Relaxed surfaces of CuLiTe2Cs2 (Pccm)

Miller indices refer to the conventional cell with roughly a = 6.8 Å, b = 8.2 Å, c = 6.7 Å. A slab's termination, or an adsorbate's site, needn't be the most stable one. Unless it was free, the lattice is the bulk crystal's, which may come from another functional.

A (010) slab (8 Cs, 4 Cu, 4 Li and 8 Te atoms), relaxed in r2SCAN+rVV10:
24
Lattice="6.7203 0 0 0 6.7396 0 0 0 30.0613" pbc="T T F"
Cs 1.688 0 7.913
Cs 5.032 3.37 7.913
Te 5.135 0 9.416
Te 1.586 3.37 9.416
Cu 0 1.685 10.82
Li 3.36 1.685 10.834
Cu 0 5.055 10.82
Li 3.36 5.055 10.834
Te 1.584 0 12.242
Te 5.137 3.37 12.242
Cs 5.027 0 13.751
Cs 1.693 3.37 13.751
Cs 1.693 0 16.311
Cs 5.027 3.37 16.311
Te 5.137 0 17.82
Te 1.584 3.37 17.82
Cu 0 1.685 19.241
Li 3.36 1.685 19.227
Cu 0 5.055 19.241
Li 3.36 5.055 19.227
Te 1.586 0 20.645
Te 5.135 3.37 20.645
Cs 5.032 0 22.148
Cs 1.688 3.37 22.148

A (100) slab (8 Cs, 4 Cu, 4 Li and 8 Te atoms), relaxed in r2SCAN+rVV10:
24
Lattice="6.7396 0 0 0 8.0782 0 0 0 29.8206" pbc="T T F"
Cs 0.032 2.749 9.076
Cs 3.338 5.33 9.076
Cu 5.055 0 9.202
Te 3.319 1.576 9.667
Te 0.051 6.502 9.667
Li 1.685 0 11.45
Li 5.055 0 11.731
Cs 3.389 2.859 13.191
Cs 6.72 5.219 13.191
Te 0.042 1.375 13.281
Te 3.327 6.703 13.281
Cu 5.055 0 14.866
Cu 1.685 0 14.955
Te 3.412 1.375 16.54
Te 6.697 6.703 16.54
Cs 0.019 2.859 16.63
Cs 3.351 5.219 16.63
Li 1.685 0 18.09
Li 5.055 0 18.37
Te 6.689 1.576 20.153
Te 3.421 6.502 20.153
Cu 1.685 0 20.619
Cs 3.401 2.749 20.745
Cs 6.708 5.33 20.745

A (210) slab (16 Cs, 8 Cu, 8 Li and 16 Te atoms), relaxed in r2SCAN+rVV10:
48
Lattice="6.7396 0 0 0 17.4983 0 0 0 27.8532" pbc="T T F"
Cs 3.37 15.542 7.969
Te 0 16.826 8.044
Cs 0 7.2 8.114
Te 3.37 8.546 8.218
Cs 0 12.803 8.635
Li 1.403 1.255 9.282
Li 5.336 1.255 9.282
Cs 3.37 4.642 9.423
Cu 2.118 10.119 9.805
Cu 4.621 10.119 9.805
Te 0 3.459 10.108
Te 3.37 12.366 10.273
Te 3.37 0.753 11.08
Te 0 9.521 11.14
Cs 0 16.538 11.728
Cs 3.37 8.013 12.014
Cu 1.634 2.558 12.082
Cu 5.106 2.558 12.082
Li 1.664 11.529 12.409
Li 5.076 11.529 12.409
Cs 0 5.796 12.831
Cs 3.37 14.663 13.094
Te 3.37 4.392 13.22
Te 0 13.324 13.754
Te 0 1.877 14.099
Te 3.37 10.809 14.633
Cs 3.37 0.539 14.759
Cs 0 9.406 15.023
Li 1.664 3.673 15.444
Li 5.076 3.673 15.444
Cs 3.37 7.189 15.839
Cu 1.634 12.643 15.771
Cu 5.106 12.643 15.771
Cs 0 16.162 16.126
Te 0 5.681 16.714
Te 3.37 14.449 16.773
Te 3.37 2.836 17.58
Te 0 11.743 17.745
Cu 2.118 5.082 18.049
Cu 4.621 5.082 18.049
Cs 3.37 10.56 18.431
Li 1.403 13.946 18.571
Li 5.336 13.946 18.571
Cs 0 2.398 19.219
Te 3.37 6.656 19.635
Cs 0 8.002 19.739
Te 0 15.874 19.809
Cs 3.37 17.158 19.885

A (021) slab (12 Cs, 6 Cu, 6 Li and 12 Te atoms), relaxed in r2SCAN+rVV10 with the first 16 atoms held:
36
Lattice="6.7203 0 0 0 15.7146 0 0 0 28.1152" pbc="T T F"
Cs 5.027 9.756 11.655
Te 5.106 1.97 11.775
Te 1.614 10.487 12.876
Cs 1.693 2.702 12.996
Cu 0 12.641 13.191
Li 3.36 12.641 13.191
Cs 1.693 6.865 13.387
Te 1.614 14.795 13.507
Te 5.106 7.597 14.608
Cs 5.027 15.526 14.728
Cu 0 9.751 14.924
Li 3.36 9.751 14.924
Cs 5.027 3.975 15.119
Te 5.106 11.904 15.239
Te 1.614 4.707 16.34
Cs 1.693 12.636 16.461
Cs 5.128 15.591 7.971
Te 1.721 0.29 9.217
Cs 1.745 12.379 9.75
Li 3.107 2.504 9.825
Te 1.516 4.611 9.835
Cu 0.385 2.288 10.154
Cs 4.951 5.64 10.804
Te 5.211 13.378 11.052
Cu 0.099 15.563 11.322
Li 3.377 15.412 11.401
Li 3.343 6.979 16.714
Cu 6.621 6.828 16.794
Te 1.509 9.014 17.063
Cs 1.77 1.037 17.311
Cu 6.335 4.389 17.961
Te 5.204 2.066 18.281
Li 3.613 4.173 18.29
Cs 4.975 10.013 18.365
Te 4.999 6.387 18.898
Cs 1.592 6.8 20.144

A (010) slab (12 Cs, 6 Cu, 6 Li and 12 Te atoms), relaxed in r2SCAN+rVV10 with the first 12 atoms held:
36
Lattice="6.7203 0 0 0 6.7396 0 0 0 38.1395" pbc="T T F"
Cs 1.693 0 16.268
Cs 5.027 3.37 16.268
Te 5.106 0 17.692
Te 1.614 3.37 17.692
Cu 0 1.685 19.07
Li 3.36 1.685 19.07
Cu 0 5.055 19.07
Li 3.36 5.055 19.07
Te 1.614 0 20.448
Te 5.106 3.37 20.448
Cs 5.027 0 21.871
Cs 1.693 3.37 21.871
Cs 1.697 0 7.825
Cs 5.023 3.37 7.825
Te 5.138 0 9.329
Te 1.582 3.37 9.329
Cu 0 1.685 10.733
Li 3.36 1.685 10.741
Cu 0 5.055 10.733
Li 3.36 5.055 10.741
Te 1.582 0 12.152
Te 5.138 3.37 12.152
Cs 5.02 0 13.648
Cs 1.7 3.37 13.648
Cs 1.7 0 24.492
Cs 5.02 3.37 24.492
Te 5.138 0 25.988
Te 1.582 3.37 25.988
Cu 0 1.685 27.406
Li 3.36 1.685 27.399
Cu 0 5.055 27.406
Li 3.36 5.055 27.399
Te 1.582 0 28.811
Te 5.138 3.37 28.811
Cs 5.023 0 30.315
Cs 1.697 3.37 30.315
